Relaxed structures: R3m BaTiO3(11-20) on Fm-3m Ba2MgWO6(110)

2 cells of BaTiO3(11-20) on 1 of Ba2MgWO6(110), with [1-102] along [1-10]; the film is strained by +1.0% and +0.7% in the plane and −0.1% along its normal. The learned potential PET-MAD placed the film on the substrate, for up to three pairs of terminations. DFT then relaxed up to 6 Å on each side of the interface, with the rest of the substrate held and the rest of the film rigid, and the same atoms of each slab alone.

The interface (28 Ba, 7 Mg, 84 O, 14 Ti and 7 W atoms), relaxed in r2SCAN+rVV10:
140
Lattice="5.7104 0 0 0 8.0757 0 0 0 53.76" pbc="T T F"
O 1.409 4.038 6.645
O 4.299 4.038 6.645
W 5.709 4.04 7.748
O 5.707 2.029 7.894
Ba 2.855 2.199 7.93
Ba 2.856 5.879 7.932
O 5.709 6.047 7.892
Mg 5.709 0.002 8.221
O 1.367 4.038 9.302
O 4.342 4.039 9.3
O 1.541 8.074 9.37
O 4.168 8.073 9.37
Ba 0.001 2.101 10.742
Ba 0 5.977 10.743
W 2.856 0.001 10.801
O 2.855 1.92 10.782
Mg 2.855 4.038 10.758
O 2.853 6.156 10.785
O 1.49 0 12.139
O 4.22 0 12.139
O 1.365 4.038 12.265
O 4.346 4.038 12.265
Mg 0 0 13.629
Ba 2.855 2.019 13.629
O 0 2.108 13.629
W 0 4.038 13.629
O 0 5.968 13.629
Ba 2.855 6.057 13.629
O 1.365 4.038 14.994
O 4.346 4.038 14.994
O 1.49 0 15.12
O 4.22 0 15.12
W 2.855 0 16.485
O 2.855 1.93 16.485
Ba 0 2.019 16.485
Mg 2.855 4.038 16.485
Ba 0 6.057 16.485
O 2.855 6.146 16.485
O 1.49 0 17.849
O 4.22 0 17.849
O 1.365 4.038 17.975
O 4.346 4.038 17.975
Mg 0 0 19.34
Ba 2.855 2.019 19.34
O 0 2.108 19.34
W 0 4.038 19.34
O 0 5.968 19.34
Ba 2.855 6.057 19.34
O 1.365 4.038 20.705
O 4.346 4.038 20.705
O 1.49 -0.001 20.85
O 4.238 8.074 20.869
W 2.852 0.003 22.188
O 2.857 1.921 22.185
Ba 0.001 2.079 22.213
Mg 2.871 4.037 22.236
Ba 0.002 5.997 22.212
O 2.852 6.158 22.195
O 1.524 0.012 23.595
O 4.157 0 23.629
O 4.391 4.032 23.626
O 1.402 4.031 23.732
Mg 5.708 -0.001 24.743
O 0.007 2.023 25.094
W 0.009 4.038 25.135
O 0.038 6.053 25.071
Ba 2.864 2.127 25.188
Ba 2.864 5.968 25.161
O 4.25 4.078 26.221
O 1.222 4.028 26.483
O 3.403 1.969 27.799
O 3.463 6.407 27.757
Ba 5.049 4.261 28.643
Ba 5.003 0.23 28.997
O 1.948 0.108 29.156
Ti 2.368 2.319 29.179
O 2.234 4.204 29.158
Ti 2.379 6.331 29.16
O 0.629 2.249 30.314
O 0.61 6.152 30.326
O 3.591 2.153 30.51
O 3.584 6.305 30.505
O 5.093 0.128 31.805
Ti 5.177 2.349 31.806
O 5.021 4.18 31.847
Ti 5.189 6.338 31.803
Ba 2.234 0.233 31.889
Ba 2.244 4.281 31.872
O 0.76 2.214 33.181
O 0.766 6.231 33.188
O 3.608 2.197 33.283
O 3.607 6.247 33.285
O 2.213 0.148 34.658
Ba 5.12 0.235 34.654
Ti 2.335 2.305 34.654
O 2.213 4.186 34.658
Ba 5.12 4.273 34.654
Ti 2.335 6.343 34.654
O 0.736 2.214 36.088
O 3.591 2.216 36.055
O 0.736 6.252 36.088
O 3.591 6.254 36.055
O 5.069 0.148 37.483
Ba 2.264 0.235 37.48
Ti 5.191 2.305 37.48
O 5.069 4.186 37.483
Ba 2.264 4.273 37.48
Ti 5.191 6.343 37.48
O 0.736 2.216 38.88
O 3.591 2.214 38.914
O 0.736 6.254 38.88
O 3.591 6.252 38.914
O 2.213 0.148 40.308
Ba 5.12 0.235 40.305
Ti 2.335 2.305 40.305
O 2.213 4.186 40.308
Ba 5.12 4.273 40.305
Ti 2.335 6.343 40.305
O 0.736 2.214 41.739
O 3.591 2.216 41.706
O 0.736 6.252 41.739
O 3.591 6.254 41.706
Ba 2.242 0.241 43.092
Ba 2.242 4.279 43.092
O 5.058 0.15 43.151
Ti 5.192 2.328 43.155
O 5.058 4.188 43.151
Ti 5.192 6.366 43.155
O 3.581 2.216 44.443
O 3.581 6.254 44.443
O 0.64 2.203 44.615
O 0.64 6.241 44.615
O 2.094 0.166 45.936
Ti 2.461 2.286 45.859
O 2.094 4.204 45.936
Ti 2.461 6.324 45.859
Ba 5.092 0.233 46.075
Ba 5.092 4.271 46.075
O 3.665 2.212 47.108
O 3.665 6.25 47.108

The strained slab of R3m BaTiO3(11-20) alone (14 Ba, 42 O and 14 Ti atoms), relaxed in r2SCAN+rVV10:
70
Lattice="5.7104 0 0 0 8.0757 0 0 0 33.6" pbc="T T F"
O 3.686 2.215 7.187
O 3.687 6.253 7.187
Ba 5.088 0.215 8.225
Ba 5.088 4.253 8.224
O 2.106 0.179 8.358
Ti 2.467 2.245 8.42
O 2.106 4.217 8.357
Ti 2.467 6.283 8.419
O 0.639 2.203 9.657
O 0.639 6.241 9.658
O 3.578 2.208 9.844
O 3.578 6.246 9.844
O 5.06 0.144 11.125
Ti 5.198 2.318 11.127
O 5.059 4.182 11.125
Ti 5.198 6.356 11.127
Ba 2.244 0.229 11.178
Ba 2.244 4.266 11.178
O 0.765 2.204 12.507
O 0.765 6.242 12.507
O 3.61 2.203 12.604
O 3.61 6.241 12.604
O 2.217 0.147 13.974
Ba 5.123 0.234 13.971
Ti 2.339 2.304 13.971
O 2.217 4.185 13.974
Ba 5.123 4.272 13.971
Ti 2.339 6.342 13.971
O 0.739 2.213 15.405
O 3.594 2.215 15.372
O 0.739 6.251 15.405
O 3.594 6.253 15.372
O 5.072 0.147 16.8
Ba 2.268 0.234 16.796
Ti 5.194 2.304 16.796
O 5.072 4.185 16.8
Ba 2.268 4.272 16.796
Ti 5.194 6.342 16.796
O 0.739 2.215 18.197
O 3.594 2.213 18.23
O 0.739 6.253 18.197
O 3.594 6.251 18.23
O 2.217 0.147 19.625
Ba 5.123 0.234 19.622
Ti 2.339 2.304 19.622
O 2.217 4.185 19.625
Ba 5.123 4.272 19.622
Ti 2.339 6.342 19.622
O 3.594 2.215 21.022
O 3.594 6.253 21.022
O 0.739 2.213 21.056
O 0.739 6.251 21.056
Ba 2.245 0.241 22.409
Ba 2.245 4.279 22.409
O 5.062 0.15 22.468
Ti 5.195 2.327 22.472
O 5.062 4.188 22.468
Ti 5.195 6.365 22.472
O 3.584 2.215 23.76
O 3.584 6.253 23.76
O 0.644 2.203 23.932
O 0.644 6.24 23.932
Ti 2.465 2.286 25.176
Ti 2.465 6.324 25.176
O 2.097 0.165 25.253
O 2.097 4.203 25.253
Ba 5.096 0.233 25.392
Ba 5.096 4.271 25.392
O 3.668 2.212 26.425
O 3.668 6.25 26.425
